Relaxed structures: Fm-3m Au(111) on P63/mmc Nb2GaC(0001)

13 cells of Au(111) on 12 of Nb2GaC(0001), with [3-41] along [1-100]; the film is strained by +3.3% and +3.3% in the plane and −4.3% along its normal. The learned potential PET-MAD placed the film on the substrate, for up to three pairs of terminations. DFT then relaxed up to 6 Å on each side of the interface, with the rest of the substrate held and the rest of the film rigid, and the same atoms of each slab alone.

The interface (Au65C24Ga24Nb48), relaxed in r2SCAN+rVV10:
161
Lattice="0 10.8293 0 -9.3785 -5.4146 0 0 0 36" pbc="T T F"
Ga -9.375 -3.614 6.566
Ga -7.812 -0.906 6.566
Ga -4.686 -0.906 6.566
Ga -9.375 1.801 6.566
Ga -6.249 1.801 6.566
Ga -3.123 1.801 6.566
Ga -7.812 4.508 6.566
Ga -4.686 4.508 6.566
Ga -1.56 4.508 6.566
Ga -6.249 7.216 6.566
Ga -3.123 7.216 6.566
Ga -1.56 9.923 6.566
Nb -7.817 -4.513 8.668
Nb -6.254 -1.805 8.668
Nb -3.128 -1.805 8.668
Nb -7.817 0.902 8.668
Nb -4.691 0.902 8.668
Nb -1.565 0.902 8.668
Nb -6.254 3.609 8.668
Nb -3.128 3.61 8.668
Nb -0.002 3.61 8.668
Nb -4.691 6.317 8.668
Nb -1.565 6.317 8.668
Nb -0.002 9.024 8.668
C -7.819 -2.708 9.893
C -4.692 -2.708 9.893
C -6.256 0 9.893
C -3.129 0 9.893
C -0.003 0 9.893
C -7.819 2.707 9.893
C -4.692 2.707 9.893
C -1.566 2.707 9.893
C -6.256 5.414 9.893
C -3.129 5.414 9.893
C -0.003 5.414 9.893
C -1.566 8.122 9.893
Nb -6.255 -3.61 11.118
Nb -7.818 -0.903 11.118
Nb -4.692 -0.902 11.118
Nb -1.566 -0.902 11.118
Nb -6.255 1.805 11.118
Nb -3.129 1.805 11.118
Nb -0.003 1.805 11.118
Nb -7.818 4.512 11.118
Nb -4.692 4.512 11.118
Nb -1.566 4.512 11.118
Nb -3.129 7.219 11.118
Nb -0.003 7.219 11.118
Ga -7.815 -4.512 13.28
Ga -6.252 -1.805 13.28
Ga -3.126 -1.805 13.28
Ga -7.815 0.902 13.28
Ga -4.689 0.902 13.28
Ga -1.563 0.902 13.28
Ga -6.252 3.61 13.28
Ga -3.126 3.61 13.28
Ga 0 3.61 13.28
Ga -4.689 6.317 13.28
Ga -1.563 6.317 13.28
Ga 0 9.024 13.28
Nb -9.375 -3.617 15.444
Nb -6.252 -3.606 15.446
Nb -7.818 -0.892 15.442
Nb -4.689 -0.887 15.466
Nb -6.243 1.819 15.47
Nb -3.135 1.8 15.462
Nb -7.805 4.508 15.458
Nb -4.689 4.514 15.46
Nb -1.562 4.511 15.453
Nb -3.123 7.229 15.464
Nb -0.003 7.224 15.455
Nb -1.572 9.917 15.459
C -7.823 -2.716 16.647
C -4.696 -2.688 16.685
C -6.241 0.025 16.688
C -3.145 0.001 16.691
C -7.793 2.722 16.692
C -4.693 2.716 16.696
C -1.566 2.693 16.686
C -9.368 5.402 16.674
C -6.25 5.421 16.67
C -3.138 5.419 16.694
C -0.014 5.409 16.672
C -1.579 8.124 16.699
Nb -6.287 -1.788 17.826
Nb -7.83 0.9 17.836
Nb -1.545 0.871 17.828
Nb -3.103 3.617 17.845
Nb -4.695 6.349 17.844
Nb -9.356 -1.819 17.861
Nb -3.139 -1.788 17.915
Nb -4.682 0.924 17.941
Nb -9.366 3.587 17.854
Nb -6.227 3.641 17.929
Nb -7.798 6.314 17.877
Nb -1.559 6.315 17.879
Au -4.952 -0.993 20.111
Au -7.971 -0.736 20.114
Au -0.163 1.722 20.069
Au -6.552 1.886 20.083
Au -1.516 4.418 20.066
Au -8.065 4.577 20.135
Au -3.134 7.073 20.103
Au -0.014 7.098 20.128
Au -6.758 -3.171 20.165
Au -2.872 0.794 20.206
Au -1.474 9.39 20.177
Au -4.104 3.115 20.278
Au -5.426 5.389 20.26
Au -6.659 -1.67 22.53
Au -3.623 -0.884 22.525
Au -0.735 -0.016 22.478
Au -8.967 0.28 22.534
Au -5.813 1.057 22.546
Au -0.174 2.924 22.523
Au -8.087 3.053 22.471
Au -2.551 5 22.507
Au -7.375 6.149 22.512
Au -4.585 7.117 22.495
Au -1.643 7.815 22.513
Au -2.967 2.059 22.623
Au -5.354 3.977 22.627
Au -9.093 -4.237 24.81
Au -6.207 -3.404 24.81
Au -8.371 -1.321 24.81
Au -5.486 -0.488 24.81
Au -2.6 0.345 24.81
Au -7.65 1.594 24.81
Au -4.764 2.427 24.81
Au -1.879 3.26 24.81
Au -6.929 4.51 24.81
Au -4.043 5.343 24.81
Au -1.157 6.176 24.81
Au -3.322 8.258 24.81
Au -0.436 9.091 24.81
Au -7.889 -2.988 27.076
Au -5.003 -2.155 27.076
Au -7.168 -0.072 27.076
Au -4.282 0.761 27.076
Au -1.396 1.594 27.076
Au -9.332 2.01 27.076
Au -6.446 2.843 27.076
Au -3.561 3.676 27.076
Au -0.675 4.509 27.076
Au -8.611 4.926 27.076
Au -5.725 5.759 27.076
Au -2.839 6.592 27.076
Au -2.118 9.508 27.076
Au -6.69 -1.738 29.386
Au -3.804 -0.905 29.386
Au -0.918 -0.072 29.386
Au -8.854 0.345 29.386
Au -5.968 1.178 29.386
Au -3.083 2.011 29.386
Au -0.197 2.844 29.386
Au -8.132 3.26 29.386
Au -5.247 4.093 29.386
Au -2.361 4.926 29.386
Au -7.411 6.176 29.386
Au -4.525 7.009 29.386
Au -1.64 7.842 29.386

The strained slab of Fm-3m Au(111) alone (Au65), relaxed in r2SCAN+rVV10:
65
Lattice="0 10.8293 0 -9.3785 -5.4146 0 0 0 22.4" pbc="T T F"
Au -7.872 -2.978 6.698
Au -4.985 -2.145 6.698
Au -7.149 -0.065 6.698
Au -4.266 0.77 6.698
Au -1.379 1.606 6.698
Au -9.314 2.017 6.698
Au -6.432 2.853 6.698
Au -3.548 3.685 6.699
Au -0.66 4.519 6.698
Au -8.595 4.934 6.699
Au -5.707 5.771 6.699
Au -2.821 6.602 6.698
Au -2.101 9.518 6.699
Au -6.669 -1.737 8.957
Au -3.784 -0.903 8.957
Au -0.899 -0.069 8.957
Au -8.834 0.344 8.957
Au -5.949 1.179 8.957
Au -3.063 2.012 8.957
Au -0.177 2.846 8.957
Au -8.114 3.261 8.957
Au -5.229 4.095 8.957
Au -2.342 4.927 8.957
Au -7.392 6.177 8.957
Au -4.504 7.011 8.957
Au -1.619 7.843 8.957
Au -9.097 -4.233 11.198
Au -6.211 -3.4 11.198
Au -8.376 -1.317 11.198
Au -5.49 -0.484 11.198
Au -2.604 0.349 11.198
Au -7.654 1.599 11.198
Au -4.768 2.432 11.198
Au -1.883 3.264 11.198
Au -6.933 4.514 11.198
Au -4.047 5.347 11.198
Au -1.161 6.18 11.198
Au -3.326 8.263 11.198
Au -0.44 9.096 11.198
Au -7.893 -2.983 13.464
Au -5.007 -2.151 13.464
Au -7.172 -0.068 13.464
Au -4.286 0.765 13.464
Au -1.4 1.598 13.464
Au -9.336 2.015 13.464
Au -6.45 2.848 13.464
Au -3.565 3.681 13.464
Au -0.679 4.514 13.464
Au -8.614 4.93 13.464
Au -5.729 5.763 13.464
Au -2.843 6.596 13.464
Au -2.122 9.512 13.464
Au -6.694 -1.734 15.774
Au -3.808 -0.9 15.774
Au -0.922 -0.068 15.774
Au -8.858 0.349 15.774
Au -5.972 1.182 15.774
Au -3.087 2.015 15.774
Au -0.201 2.848 15.774
Au -8.136 3.265 15.774
Au -5.251 4.098 15.774
Au -2.365 4.931 15.774
Au -7.415 6.18 15.774
Au -4.529 7.013 15.774
Au -1.644 7.846 15.774
